Relaxed point defects in MgBeTe2 (I-42d)

Each is one defect in a periodic cell, named by the atoms that it adds and removes. Nearby atoms may have rearranged, and its site needn't be the most stable one. Unless it was free, the lattice is the bulk crystal's, which may come from another functional.

As in place of one Mg atom (AsBe12Mg11Te24, charge +3), relaxed in r2SCAN+rVV10:
48
Lattice="3.0645 -9.1936 -5.8421 3.0645 9.1936 -5.8421 9.1936 -3.0645 5.8421" pbc="T T T"
As 6.135 -0.016 -11.66
Mg 6.217 -3.114 -8.72
Be 9.211 -0.099 -8.718
Mg 6.043 3.119 -8.71
Te 4.577 -4.854 -7.319
Te 7.649 -1.287 -7.252
Te 4.613 1.267 -7.29
Be 6.135 -6.126 -5.991
Mg 9.128 -3.133 -5.787
Be 6.121 0.011 -5.823
Be 12.193 -0.008 -5.715
Be 6.152 6.157 -5.727
Te 4.829 -7.677 -4.404
Te 13.549 -4.589 -4.384
Te 10.946 -1.567 -4.363
Te 4.843 -1.543 -4.4
Te 7.41 1.545 -4.41
Te 4.876 4.591 -4.392
Te 7.254 -4.723 -4.314
Mg 3.119 0.098 -3.008
Be 6.149 3.059 -2.955
Be 12.159 3.089 -2.965
Mg 9.16 6.024 -2.954
Mg 9.208 -6.127 -2.924
Be 6.079 -3.039 -2.925
Be 12.266 -2.978 -2.905
Mg 9.165 0.012 -2.929
Te 7.707 -7.984 -1.486
Te 4.523 -4.255 -1.462
Te 10.76 -4.335 -1.507
Te 7.649 -1.808 -1.496
Te 4.63 1.796 -1.479
Te 10.732 1.806 -1.488
Te 10.758 -10.519 -1.406
Te 1.519 -1.723 -1.445
Te 7.624 4.316 -1.434
Be 9.209 -3.03 -0.068
Be 9.206 3.051 -0.104
Mg 6.116 -6.119 -0.035
Mg 12.243 -6.122 -0.007
Mg 6.189 0.023 -0.027
Mg 12.265 0.018 -0.022
Te 7.937 -4.573 1.389
Te 10.462 -1.529 1.412
Te 10.436 -7.617 1.476
Te 4.386 -1.5 1.487
Te 7.991 1.564 1.494
Be 9.286 -0.013 2.881

As in place of one Mg atom (AsBe12Mg11Te24, charge -1), relaxed in r2SCAN+rVV10:
48
Lattice="3.0645 -9.1936 -5.8421 3.0645 9.1936 -5.8421 9.1936 -3.0645 5.8421" pbc="T T T"
Mg 5.949 2.714 -9.103
Mg 6.154 -3.023 -8.863
Te 7.655 -1.223 -7.37
Te 4.656 -4.816 -7.313
Te 4.532 1.235 -7.23
Be 6.295 -6.043 -5.925
Mg 9.236 -2.974 -5.896
Mg 3.08 -3.057 -5.819
Be 6.122 -0.003 -5.833
Mg 3.039 3.053 -5.783
As 14.966 -2.394 -5.237
Te 5.205 -7.521 -4.373
Te 7.49 -4.508 -4.42
Te 4.865 -1.522 -4.358
Te 10.994 -1.488 -4.364
Te 7.434 1.522 -4.399
Te 4.894 4.578 -4.403
Te 13.385 -4.626 -4.318
Be 6.213 -9.23 -2.979
Be 6.157 3.046 -2.964
Mg 9.186 -6.108 -2.921
Be 6.082 -3.125 -2.925
Be 12.19 -3.079 -2.86
Mg 9.172 -0.017 -2.882
Mg 9.248 6.111 -2.866
Mg 2.994 -0.093 -2.818
Be 12.309 3.092 -2.841
Te 4.498 -4.471 -1.618
Te 7.643 -7.896 -1.472
Te 4.646 1.778 -1.521
Te 7.653 4.328 -1.46
Te 10.662 -10.315 -1.434
Te 10.67 -4.337 -1.397
Te 7.622 -1.835 -1.445
Te 10.715 1.781 -1.426
Te 1.484 -1.802 -1.337
Mg 6.084 -6.079 -0.063
Be 3.081 -3.135 -0.132
Be 9.154 -9.076 0.03
Mg 6.114 -0.02 0.013
Be 9.16 3.045 0
Be 9.141 -3.072 0.056
Te 4.382 -1.623 1.448
Te 10.44 -7.606 1.475
Te 7.902 -4.628 1.494
Te 10.439 -1.558 1.524
Te 7.907 1.51 1.488
Be 9.236 0.027 2.948

As in place of one Mg atom (AsBe12Mg11Te24, charge -3), loosely relaxed in r2SCAN+rVV10:
48
Lattice="3.0645 -9.1936 -5.8421 3.0645 9.1936 -5.8421 9.1936 -3.0645 5.8421" pbc="T T T"
Mg 6.183 -3.021 -8.847
Mg 6.213 2.924 -8.811
Te 4.755 -4.848 -7.326
Te 7.727 -1.328 -7.295
Te 4.659 1.178 -7.276
As 13.674 -2.179 -6.474
Be 6.354 -6.166 -5.831
Mg 9.275 -3.126 -5.821
Be 6.172 -0.144 -5.775
Mg 3.115 2.957 -5.785
Mg 3.241 -3.109 -5.73
Be 12.462 -0.428 -5.729
Mg 9.206 3.04 -5.737
Te 4.959 -7.716 -4.484
Te 13.677 -4.472 -4.453
Te 4.89 4.551 -4.403
Te 7.6 -4.706 -4.282
Te 4.941 -1.556 -4.251
Te 7.409 1.476 -4.322
Te 10.898 -1.593 -4.177
Be 6.166 -9.231 -2.951
Be 12.286 -3.191 -2.887
Be 6.24 -3.123 -2.931
Be 6.094 2.993 -2.868
Mg 9.365 -6.448 -2.831
Mg 9.162 0.012 -2.758
Te 10.524 -9.493 -2.521
Te 1.771 -1.908 -1.669
Te 7.697 4.398 -1.623
Te 4.674 -4.442 -1.472
Te 4.617 1.674 -1.48
Te 10.882 1.788 -1.489
Te 10.798 -4.479 -1.388
Te 7.562 -8.011 -1.321
Te 7.718 -1.865 -1.325
Mg 0.877 0.621 -1.17
Be 9.42 3.357 -0.236
Be 3.087 -3.108 -0.07
Be 9.318 -3.104 0.092
Mg 6.204 0.025 0.103
Te 8.189 1.827 1.072
Te 10.559 -7.824 1.388
Te 4.343 -1.606 1.427
Te 8.013 -4.635 1.514
Te 10.671 -1.682 1.622
Be 9.553 0.285 2.472
Be 9.372 -6.213 2.877
Mg 6.312 -2.942 3.01

As in place of one Mg atom (AsBe12Mg11Te24, charge -2, atomic moments summing to 0.5 μB), relaxed in r2SCAN+rVV10:
48
Lattice="3.0645 -9.1936 -5.8421 3.0645 9.1936 -5.8421 9.1936 -3.0645 5.8421" pbc="T T T"
Mg 5.989 2.796 -9.072
Mg 6.045 -3.028 -8.861
Te 7.637 -1.24 -7.379
Te 4.618 -4.882 -7.273
Te 4.531 1.238 -7.25
Be 6.326 -6.042 -5.865
Mg 9.269 -2.941 -5.917
Mg 3.067 -3.084 -5.817
Be 6.111 0.002 -5.85
As 3.129 -8.146 -5.171
Te 13.448 -4.59 -4.441
Te 7.535 -4.449 -4.41
Te 4.837 -1.51 -4.36
Te 7.413 1.528 -4.405
Te 4.829 4.575 -4.405
Te 11.016 -1.502 -4.342
Te 5.446 -7.39 -4.084
Be 6.112 3.045 -2.969
Be 6.302 -9.271 -2.896
Mg 9.159 -6.134 -2.897
Be 6.077 -3.096 -2.93
Be 12.245 -3.142 -2.916
Mg 9.174 -0.015 -2.905
Be 12.25 3.101 -2.864
Mg 9.187 6.099 -2.911
Mg 2.942 -0.089 -2.819
Te 4.474 -4.413 -1.596
Te 10.588 -10.409 -1.512
Te 7.618 -1.819 -1.45
Te 4.615 1.763 -1.512
Te 7.62 4.31 -1.472
Te 7.702 -7.943 -1.365
Te 10.69 -4.354 -1.419
Te 10.675 1.781 -1.428
Te 1.399 -1.777 -1.349
Mg 6.06 -6.098 -0.104
Be 2.99 -3.109 -0.134
Be 9.144 -3.086 0.032
Mg 6.088 -0.032 0.033
Mg 12.202 -0.031 0.031
Be 9.129 3.052 0.048
Be 9.246 -9.151 0.054
Te 4.327 -1.642 1.413
Te 10.426 -7.584 1.502
Te 7.862 -4.63 1.451
Te 10.406 -1.556 1.508
Te 7.866 1.504 1.487
Be 9.132 -0.02 2.971

As in place of one Mg atom (AsBe12Mg11Te24, atomic moments summing to 0.5 μB), relaxed in r2SCAN+rVV10:
48
Lattice="3.0645 -9.1936 -5.8421 3.0645 9.1936 -5.8421 9.1936 -3.0645 5.8421" pbc="T T T"
Mg 6.179 -3.048 -8.756
Te 4.621 -4.822 -7.293
Te 7.661 -1.224 -7.306
Te 4.603 1.292 -7.3
Be 6.137 -6.12 -5.82
Mg 3.07 -3.046 -5.823
Mg 9.181 -3.033 -5.847
Be 6.12 0.013 -5.834
Be 12.181 0.117 -5.797
Mg 3.055 3.06 -5.82
Mg 9.192 3.102 -5.801
Be 6.201 6.08 -5.789
Te 4.857 -7.681 -4.46
Te 7.399 -4.561 -4.377
Te 4.855 -1.505 -4.358
Te 10.974 -1.497 -4.379
Te 7.398 1.54 -4.367
Te 4.872 4.578 -4.369
Te 13.429 -4.656 -4.322
Be 6.109 -9.152 -2.96
Mg 3.108 -6.169 -2.973
Mg 9.18 -6.089 -2.911
Be 6.13 -3.048 -2.909
Be 12.235 -3 -2.895
Mg 3.071 0.026 -2.865
Mg 9.179 0.011 -2.892
Be 6.137 3.06 -2.905
Be 12.284 3.058 -2.889
Te 10.597 -10.256 -1.476
Te 7.614 -7.859 -1.467
Te 4.61 -4.351 -1.472
Te 7.657 4.351 -1.45
Te 10.73 -4.308 -1.443
Te 1.644 -1.902 -1.445
Te 7.659 -1.793 -1.429
Te 4.621 1.816 -1.427
Te 10.725 1.809 -1.435
As 11.894 5.878 -0.306
Be 9.194 -3.05 0.032
Mg 6.111 -0.014 0.034
Be 9.142 3.04 -0.014
Te 10.471 -7.644 1.489
Te 7.956 -4.583 1.507
Te 4.348 -1.551 1.507
Te 10.453 -1.521 1.516
Te 7.904 1.543 1.48
Be 9.21 0.057 2.943
Mg 6.177 -3.048 2.982

As in place of one Mg atom (AsBe24Mg23Te48, charge +1), relaxed in r2SCAN+rVV10:
96
Lattice="-9.1936 -9.1936 -5.8421 9.1936 -9.1936 -5.8421 6.1291 -6.1291 11.6842" pbc="T T T"
Te 1.814 -16.831 -10.209
Mg -0.037 -15.297 -8.739
Te 1.532 -19.653 -7.294
Te -4.604 -13.511 -7.305
Te 1.539 -13.527 -7.301
Be 6.119 -12.276 -5.892
Be 0.004 -18.386 -5.828
Mg -3.068 -15.314 -5.826
Mg 3.07 -15.316 -5.831
Be -6.103 -12.277 -5.797
Be 0 -12.258 -5.843
Mg -3.049 -9.192 -5.836
Mg 3.053 -9.192 -5.839
Te 4.864 -19.923 -4.375
Te 1.269 -16.851 -4.38
Te -1.258 -13.79 -4.384
Te 4.887 -13.769 -4.378
Te 7.384 -10.753 -4.363
Te -4.855 -10.727 -4.375
Te 1.265 -10.729 -4.382
Te -1.255 -7.658 -4.378
Te 4.865 -7.659 -4.379
Mg 3.07 -18.377 -2.918
Be 0.005 -15.319 -2.92
Be 6.139 -15.321 -2.923
Mg -3.049 -12.268 -2.911
Mg 3.062 -12.253 -2.921
Mg 9.237 -12.287 -2.896
Be -6.12 -9.236 -2.904
Be 0.003 -9.196 -2.92
Be 6.128 -9.153 -2.907
Mg -3.061 -6.143 -2.927
Mg 3.057 -6.129 -2.911
Te 4.562 -22.684 -1.485
Te -1.527 -16.585 -1.461
Te 4.602 -16.579 -1.463
Te 1.536 -14.055 -1.462
Te 7.665 -14.056 -1.459
Te -1.531 -10.458 -1.461
Te 4.615 -10.456 -1.474
Te -4.609 -7.93 -1.465
Te 1.538 -7.934 -1.461
Te 7.666 -7.925 -1.451
Te -1.526 -4.334 -1.466
Mg 0.005 -18.379 -0.004
Mg 6.133 -18.371 -0.004
Be -3.061 -15.324 -0.007
Be 3.071 -15.311 -0.003
Be 9.198 -15.326 0
Mg 0.011 -12.251 -0.005
Mg 6.136 -12.255 0.007
Be -3.062 -9.199 -0.004
Be 3.075 -9.191 -0.003
Mg 0.002 -6.144 -0.003
Te 4.328 -19.902 1.46
Te 1.806 -16.851 1.458
Te 7.928 -16.851 1.462
Te -1.8 -13.79 1.456
Te 4.334 -13.785 1.462
Te 10.458 -13.788 1.463
Te 1.811 -10.725 1.456
Te 7.934 -10.722 1.468
Te -1.804 -7.662 1.456
Te 4.337 -7.663 1.46
Te 1.806 -4.613 1.457
Be 3.065 -18.371 2.929
Be 9.183 -18.393 2.912
Mg 12.236 -15.355 2.897
Mg 0.029 -15.283 2.894
Mg 6.13 -15.315 2.925
Be 9.193 -12.258 2.925
Be -3.028 -12.243 2.905
Be 3.08 -12.247 2.917
Mg 0.014 -9.186 2.902
Mg 6.134 -9.191 2.927
Be 3.073 -6.143 2.928
Te 4.6 -17.12 4.383
Te 10.714 -17.126 4.378
Te 1.549 -13.52 4.381
Te 7.665 -13.515 4.386
Te -1.529 -10.983 4.373
Te 4.601 -10.987 4.389
Te 10.739 -10.998 4.38
Te 1.534 -7.4 4.385
Te 4.6 -4.869 4.381
Be 6.129 -12.253 5.844
Be 0.015 -12.239 5.791
Mg 3.058 -9.203 5.84
Mg 3.073 -3.075 5.845
Be 12.236 -12.234 5.883
Te 1.251 -10.747 7.306
Te 7.4 -10.714 7.31
Te 4.867 -7.661 7.3
Be 6.101 -9.201 8.748
Te 7.707 -7.952 10.202
As 6.13 -6.128 11.673

As in place of one Mg atom (AsBe24Mg23Te48, charge +2, atomic moments summing to 0.6 μB), relaxed in r2SCAN+rVV10:
96
Lattice="-9.1936 -9.1936 -5.8421 9.1936 -9.1936 -5.8421 6.1291 -6.1291 11.6842" pbc="T T T"
Te 1.78 -16.85 -10.227
Mg -0.057 -15.284 -8.708
Te 1.524 -19.654 -7.286
Te -4.652 -13.466 -7.309
Te 1.546 -13.532 -7.293
Be 6.122 -12.276 -5.931
Be 0.007 -18.384 -5.813
Mg -3.09 -15.292 -5.826
Mg 3.084 -15.301 -5.808
Be -0.003 -12.261 -5.84
Mg -3.036 -9.191 -5.838
Mg 3.042 -9.195 -5.836
Be -6.114 -12.26 -5.744
Te 4.856 -19.953 -4.363
Te 1.28 -16.854 -4.373
Te -1.258 -13.797 -4.39
Te 4.92 -13.733 -4.361
Te -4.851 -10.714 -4.366
Te 1.263 -10.735 -4.381
Te 7.409 -10.737 -4.38
Te -1.25 -7.653 -4.375
Te 4.859 -7.668 -4.363
Mg 3.08 -18.379 -2.915
Be 0.004 -15.326 -2.922
Be 6.144 -15.323 -2.917
Mg -3.04 -12.276 -2.91
Mg 3.056 -12.251 -2.914
Mg 9.253 -12.308 -2.868
Be -6.124 -9.26 -2.89
Be 0.001 -9.199 -2.921
Be 6.131 -9.134 -2.892
Mg -3.064 -6.163 -2.924
Mg 3.045 -6.128 -2.9
Te 4.586 -22.736 -1.455
Te -1.52 -16.597 -1.461
Te 4.604 -16.58 -1.462
Te 1.533 -14.062 -1.466
Te -1.538 -10.459 -1.462
Te 4.636 -10.466 -1.478
Te -4.632 -7.933 -1.456
Te 1.542 -7.945 -1.464
Te -1.523 -4.341 -1.477
Te 7.66 -14.057 -1.447
Te 7.662 -7.92 -1.435
Mg 0.027 -18.399 -0.026
Mg 6.131 -18.37 -0.001
Be 3.072 -15.31 -0.008
Be 9.199 -15.335 0.003
Mg 6.139 -12.259 0.03
Mg 0.017 -12.248 -0.014
Be -3.07 -9.216 0.001
Be 3.084 -9.194 -0.007
Mg -0.002 -6.16 -0.007
As 0 -0.004 0
Te 1.807 -16.862 1.446
Te -1.803 -13.801 1.442
Te 4.326 -19.901 1.476
Te 7.926 -16.854 1.466
Te 4.333 -13.797 1.467
Te 10.459 -13.79 1.463
Te 1.821 -10.732 1.45
Te 7.945 -10.723 1.481
Te -1.819 -7.668 1.453
Te 4.337 -7.661 1.451
Te 1.795 -4.619 1.46
Be 3.056 -18.361 2.936
Be 9.17 -18.404 2.906
Mg 12.215 -15.387 2.875
Mg 0.046 -15.266 2.862
Mg 6.133 -15.313 2.934
Be -3.004 -12.259 2.896
Be 3.086 -12.251 2.914
Be 9.199 -12.268 2.932
Mg 0.016 -9.189 2.885
Mg 6.131 -9.189 2.924
Be 3.072 -6.153 2.928
Te 4.601 -17.125 4.381
Te 10.702 -17.131 4.374
Te 1.551 -13.528 4.377
Te 7.669 -13.505 4.398
Te -1.54 -10.986 4.364
Te 4.6 -10.989 4.39
Te 10.793 -11.046 4.371
Te 1.529 -7.408 4.384
Te 4.601 -4.875 4.371
Be 0.005 -12.247 5.746
Mg 3.035 -9.23 5.832
Be 6.13 -6.142 5.82
Mg 3.074 -3.089 5.838
Be 12.242 -12.251 5.941
Be 6.128 -12.243 5.851
Te 1.217 -10.795 7.32
Te 7.41 -10.691 7.317
Te 4.853 -7.669 7.284
Be 6.07 -9.195 8.736
Te 7.674 -7.909 10.225

As in place of one Mg atom (AsBe12Mg11Te24, charge +2, atomic moments summing to 0.6 μB), relaxed in HSE06:
48
Lattice="3.0645 -9.1936 -5.8421 3.0645 9.1936 -5.8421 9.1936 -3.0645 5.8421" pbc="T T T"
Mg 6.207 -3.1 -8.721
Be 9.199 -0.086 -8.734
Mg 6.052 3.103 -8.723
Te 4.588 -4.868 -7.312
Te 7.66 -1.271 -7.264
Te 4.605 1.255 -7.294
Be 6.129 -6.13 -5.928
Mg 9.151 -3.112 -5.8
Be 6.126 0.005 -5.83
Be 12.212 0.004 -5.768
Be 6.144 6.133 -5.764
Te 4.829 -7.69 -4.396
Te 13.554 -4.587 -4.39
Te 4.863 -1.538 -4.39
Te 10.98 -1.547 -4.379
Te 7.389 1.541 -4.394
Te 4.881 4.59 -4.382
Te 7.307 -4.667 -4.346
Mg 3.11 0.073 -2.984
Be 12.183 3.083 -2.95
Mg 9.163 6.052 -2.952
Mg 9.199 -6.126 -2.929
Be 6.095 -3.055 -2.923
Be 12.262 -2.999 -2.914
Mg 9.17 0.005 -2.932
Be 6.141 3.057 -2.935
Te 7.678 -7.968 -1.49
Te 4.543 -4.282 -1.467
Te 10.748 -4.319 -1.501
Te 7.655 -1.815 -1.486
Te 4.615 1.809 -1.463
Te 10.73 1.811 -1.479
Te 10.732 -10.466 -1.445
Te 1.524 -1.757 -1.439
Te 7.64 4.318 -1.445
Be 9.203 3.055 -0.078
Mg 6.114 -6.127 -0.02
Mg 12.252 -6.113 -0.01
Be 9.2 -3.05 -0.047
Mg 6.171 0.013 -0.019
Mg 12.263 0.011 -0.012
As 12.255 6.127 0.001
Te 7.939 -4.58 1.416
Te 10.449 -1.533 1.43
Te 10.432 -7.626 1.467
Te 4.354 -1.516 1.469
Te 7.984 1.557 1.477
Be 9.263 0 2.887

As in place of one Mg atom (AsBe12Mg11Te24, charge +1), relaxed in HSE06:
48
Lattice="3.0645 -9.1936 -5.8421 3.0645 9.1936 -5.8421 9.1936 -3.0645 5.8421" pbc="T T T"
Mg 6.171 -3.073 -8.735
Be 9.182 -0.041 -8.741
Mg 6.068 3.093 -8.734
Te 4.59 -4.853 -7.293
Te 7.654 -1.253 -7.274
Te 4.59 1.267 -7.284
Be 6.125 -6.115 -5.875
Mg 9.167 -3.078 -5.811
Mg 3.059 -3.041 -5.832
Be 6.119 0.008 -5.826
Be 12.21 0.036 -5.8
Mg 9.176 3.073 -5.833
Be 6.147 6.117 -5.791
Te 4.842 -7.656 -4.371
Te 7.344 -4.617 -4.352
Te 13.517 -4.593 -4.361
Te 4.865 -1.522 -4.369
Te 10.986 -1.521 -4.375
Te 7.378 1.539 -4.371
Te 4.873 4.595 -4.37
Mg 9.191 -6.112 -2.91
Be 6.111 -3.05 -2.908
Be 12.248 -3.012 -2.905
Mg 3.087 0.045 -2.931
Mg 9.174 0.008 -2.912
Be 6.128 3.064 -2.914
Be 12.217 3.08 -2.923
Mg 9.17 6.111 -2.922
Te 10.677 -10.391 -1.462
Te 7.642 -7.926 -1.474
Te 4.572 -4.309 -1.46
Te 10.731 -4.306 -1.464
Te 7.652 -1.801 -1.45
Te 10.725 1.816 -1.456
Te 1.568 -1.817 -1.45
Te 4.603 1.817 -1.441
Te 7.646 4.332 -1.447
Be 9.189 -3.051 -0.004
Mg 6.147 0.015 0.016
Mg 12.246 0.008 0.016
Be 9.189 3.066 -0.039
Te 10.431 -7.633 1.469
Te 7.929 -4.578 1.461
Te 4.323 -1.52 1.474
Te 10.438 -1.527 1.476
Te 7.958 1.564 1.481
Be 9.222 0.024 2.919
As 9.182 -3.057 5.826

As in place of one Mg atom (AsBe12Mg11Te24, atomic moments summing to 0.5 μB), relaxed in HSE06:
48
Lattice="3.0645 -9.1936 -5.8421 3.0645 9.1936 -5.8421 9.1936 -3.0645 5.8421" pbc="T T T"
Mg 6.178 -3.05 -8.752
Te 4.614 -4.834 -7.293
Te 7.66 -1.214 -7.306
Te 4.603 1.285 -7.298
Be 6.132 -6.122 -5.818
Mg 3.07 -3.044 -5.821
Mg 9.183 -3.031 -5.846
Be 6.12 0.013 -5.833
Be 12.189 0.105 -5.804
Mg 3.058 3.062 -5.815
Be 6.191 6.084 -5.797
Te 4.863 -7.683 -4.46
Te 7.387 -4.56 -4.379
Te 4.866 -1.505 -4.356
Te 10.984 -1.494 -4.376
Te 7.389 1.54 -4.364
Te 4.886 4.582 -4.365
Te 13.438 -4.641 -4.347
Be 6.106 -9.147 -2.959
Mg 3.108 -6.169 -2.975
Mg 9.177 -6.088 -2.909
Be 6.132 -3.05 -2.906
Be 12.241 -2.998 -2.901
Mg 3.068 0.022 -2.864
Mg 9.177 0.012 -2.889
Be 6.135 3.058 -2.902
Be 12.283 3.054 -2.892
Te 10.605 -10.276 -1.468
Te 7.621 -7.875 -1.465
Te 4.605 -4.339 -1.47
Te 7.659 4.34 -1.452
Te 10.735 -4.295 -1.447
Te 1.622 -1.905 -1.438
Te 7.66 -1.801 -1.427
Te 4.615 1.825 -1.426
Te 10.727 1.816 -1.434
As 11.909 5.885 -0.297
Mg 6.131 -6.092 0.039
Be 9.197 -3.05 0.031
Mg 6.114 -0.01 0.034
Be 9.145 3.041 -0.015
Te 10.458 -7.648 1.486
Te 7.968 -4.581 1.51
Te 4.328 -1.545 1.5
Te 10.444 -1.52 1.515
Te 7.919 1.547 1.484
Be 9.203 0.049 2.947
Mg 6.166 -3.046 2.97

As in place of one Mg atom (AsBe12Mg11Te24, charge -1), relaxed in HSE06:
48
Lattice="3.0645 -9.1936 -5.8421 3.0645 9.1936 -5.8421 9.1936 -3.0645 5.8421" pbc="T T T"
Mg 5.937 2.713 -9.105
Mg 6.146 -3.017 -8.864
Te 7.656 -1.214 -7.368
Te 4.656 -4.823 -7.315
Te 4.528 1.226 -7.23
Be 6.285 -6.047 -5.922
Mg 9.234 -2.977 -5.893
Mg 3.078 -3.057 -5.818
Be 6.121 -0.004 -5.836
Mg 3.039 3.056 -5.783
As 14.979 -2.408 -5.239
Te 5.195 -7.52 -4.372
Te 7.473 -4.51 -4.422
Te 4.878 -1.526 -4.361
Te 11.004 -1.491 -4.363
Te 7.418 1.524 -4.398
Te 4.901 4.584 -4.405
Te 13.38 -4.61 -4.326
Be 6.207 -9.223 -2.98
Be 6.153 3.05 -2.964
Mg 9.185 -6.106 -2.922
Be 6.088 -3.119 -2.924
Be 12.19 -3.082 -2.859
Mg 9.175 -0.012 -2.883
Mg 9.247 6.116 -2.867
Mg 2.997 -0.093 -2.825
Te 4.507 -4.463 -1.623
Te 7.644 -7.907 -1.471
Te 4.644 1.791 -1.518
Te 7.655 4.318 -1.46
Te 10.682 -10.319 -1.408
Te 10.668 -4.326 -1.396
Te 7.627 -1.839 -1.444
Te 10.717 1.799 -1.425
Te 1.496 -1.819 -1.347
Mg 6.087 -6.08 -0.06
Be 3.086 -3.14 -0.137
Be 9.153 -9.084 0.026
Mg 6.113 -0.023 0.015
Be 9.162 3.049 0.007
Be 9.14 -3.074 0.056
Te 4.363 -1.618 1.449
Te 10.424 -7.612 1.468
Te 7.917 -4.628 1.499
Te 10.431 -1.557 1.52
Te 7.919 1.509 1.494
Be 9.252 -6.105 3
Be 9.237 0.022 2.952

As in place of one Mg atom (AsBe12Mg11Te24, charge -2, atomic moments summing to 0.5 μB), loosely relaxed in HSE06:
48
Lattice="3.0645 -9.1936 -5.8421 3.0645 9.1936 -5.8421 9.1936 -3.0645 5.8421" pbc="T T T"
Mg 5.967 2.801 -9.079
Mg 6.039 -3.024 -8.859
Te 7.642 -1.232 -7.38
Te 4.619 -4.894 -7.266
Te 4.528 1.221 -7.253
Be 6.318 -6.059 -5.861
Mg 9.27 -2.941 -5.913
Be 6.111 -0.002 -5.855
Mg 3.064 -3.085 -5.814
As 3.163 -8.151 -5.176
Te 13.451 -4.577 -4.441
Te 7.513 -4.45 -4.421
Te 4.858 -1.514 -4.362
Te 7.395 1.525 -4.404
Te 4.84 4.585 -4.403
Te 11.035 -1.505 -4.347
Te 5.428 -7.391 -4.074
Be 6.113 3.052 -2.97
Be 6.297 -9.269 -2.902
Mg 9.156 -6.135 -2.899
Be 6.086 -3.092 -2.925
Be 12.241 -3.149 -2.916
Mg 9.182 -0.015 -2.911
Be 12.263 3.102 -2.859
Mg 9.195 6.106 -2.904
Mg 2.937 -0.092 -2.822
Te 4.484 -4.415 -1.606
Te 10.617 -10.416 -1.484
Te 4.615 1.774 -1.519
Te 7.623 4.305 -1.473
Te 7.685 -7.948 -1.365
Te 10.683 -4.342 -1.414
Te 7.625 -1.818 -1.446
Te 10.675 1.801 -1.429
Te 1.401 -1.777 -1.34
Mg 6.061 -6.098 -0.101
Be 2.993 -3.116 -0.149
Be 9.24 -9.153 0.038
Be 9.141 -3.089 0.037
Mg 6.08 -0.037 0.04
Mg 12.204 -0.029 0.027
Be 9.136 3.066 0.053
Te 4.303 -1.655 1.417
Te 10.4 -7.587 1.489
Te 7.877 -4.633 1.463
Te 10.39 -1.55 1.507
Te 7.884 1.505 1.477
Be 9.129 -0.019 2.976

As in place of one Mg atom (AsBe12Mg11Te24, charge -3), loosely relaxed in HSE06:
48
Lattice="3.0645 -9.1936 -5.8421 3.0645 9.1936 -5.8421 9.1936 -3.0645 5.8421" pbc="T T T"
Mg 6.172 -3.016 -8.86
Mg 6.213 2.924 -8.814
Te 4.763 -4.866 -7.333
Te 7.728 -1.315 -7.305
Te 4.661 1.163 -7.279
As 13.648 -2.137 -6.49
Be 6.367 -6.156 -5.831
Mg 9.274 -3.127 -5.825
Be 6.174 -0.148 -5.777
Mg 3.122 2.961 -5.786
Mg 9.214 3.03 -5.756
Mg 3.247 -3.116 -5.742
Be 12.445 -0.408 -5.699
Te 4.988 -7.703 -4.485
Te 13.658 -4.46 -4.462
Te 4.909 4.549 -4.391
Te 7.592 -4.698 -4.281
Te 4.954 -1.567 -4.256
Te 7.399 1.477 -4.325
Te 10.912 -1.603 -4.173
Be 6.173 -9.232 -2.955
Be 12.286 -3.2 -2.885
Be 6.238 -3.127 -2.93
Be 6.108 2.996 -2.859
Mg 9.37 -6.436 -2.836
Mg 9.157 0.006 -2.761
Te 10.512 -9.489 -2.536
Te 1.772 -1.915 -1.67
Te 7.71 4.393 -1.619
Te 4.669 -4.427 -1.471
Te 4.624 1.692 -1.474
Te 10.864 1.795 -1.487
Te 10.797 -4.468 -1.382
Te 7.587 -8.028 -1.338
Te 7.715 -1.876 -1.328
Mg 0.866 0.605 -1.152
Be 9.41 3.347 -0.219
Be 3.084 -3.107 -0.065
Be 9.312 -3.106 0.09
Mg 6.208 0.024 0.103
Te 8.2 1.809 1.091
Te 10.546 -7.813 1.402
Te 4.342 -1.603 1.428
Te 8.027 -4.641 1.512
Te 10.653 -1.678 1.612
Be 9.544 0.271 2.482
Be 9.363 -6.213 2.893
Mg 6.307 -2.95 3

As in place of one Mg atom (AsBe12Mg11Te24, charge +3), relaxed in HSE06:
48
Lattice="3.0645 -9.1936 -5.8421 3.0645 9.1936 -5.8421 9.1936 -3.0645 5.8421" pbc="T T T"
As 6.137 -0.007 -11.662
Mg 6.233 -3.115 -8.703
Be 9.212 -0.125 -8.708
Mg 6.023 3.136 -8.695
Te 4.573 -4.854 -7.324
Te 4.613 1.262 -7.285
Te 7.655 -1.28 -7.242
Be 6.128 -6.12 -5.993
Mg 3.076 3.082 -5.862
Mg 9.122 -3.143 -5.776
Be 6.121 0.007 -5.82
Be 12.186 -0.001 -5.705
Be 6.153 6.147 -5.713
Te 4.803 -7.703 -4.414
Te 13.585 -4.555 -4.409
Te 10.955 -1.562 -4.366
Te 4.855 -1.543 -4.392
Te 7.393 1.545 -4.407
Te 4.883 4.588 -4.381
Te 7.241 -4.728 -4.315
Mg 3.131 0.106 -3.015
Be 12.135 3.092 -2.972
Mg 9.152 6.007 -2.965
Mg 9.203 -6.132 -2.93
Be 6.078 -3.047 -2.919
Be 12.266 -2.959 -2.902
Mg 9.153 0.006 -2.934
Be 6.149 3.053 -2.947
Te 7.708 -7.994 -1.493
Te 10.766 -4.327 -1.529
Te 4.514 -4.242 -1.46
Te 7.652 -1.82 -1.495
Te 4.628 1.809 -1.47
Te 10.731 1.802 -1.495
Te 10.785 -10.535 -1.393
Te 1.484 -1.7 -1.419
Te 7.626 4.308 -1.431
Be 9.212 -3.042 -0.078
Be 9.211 3.042 -0.117
Mg 6.11 -6.125 -0.033
Mg 12.245 -6.104 -0.012
Mg 6.199 0.025 -0.03
Te 7.94 -4.572 1.379
Te 10.462 -1.538 1.401
Te 10.426 -7.6 1.476
Te 4.385 -1.502 1.483
Te 8.014 1.573 1.496
Be 9.31 -0.011 2.864
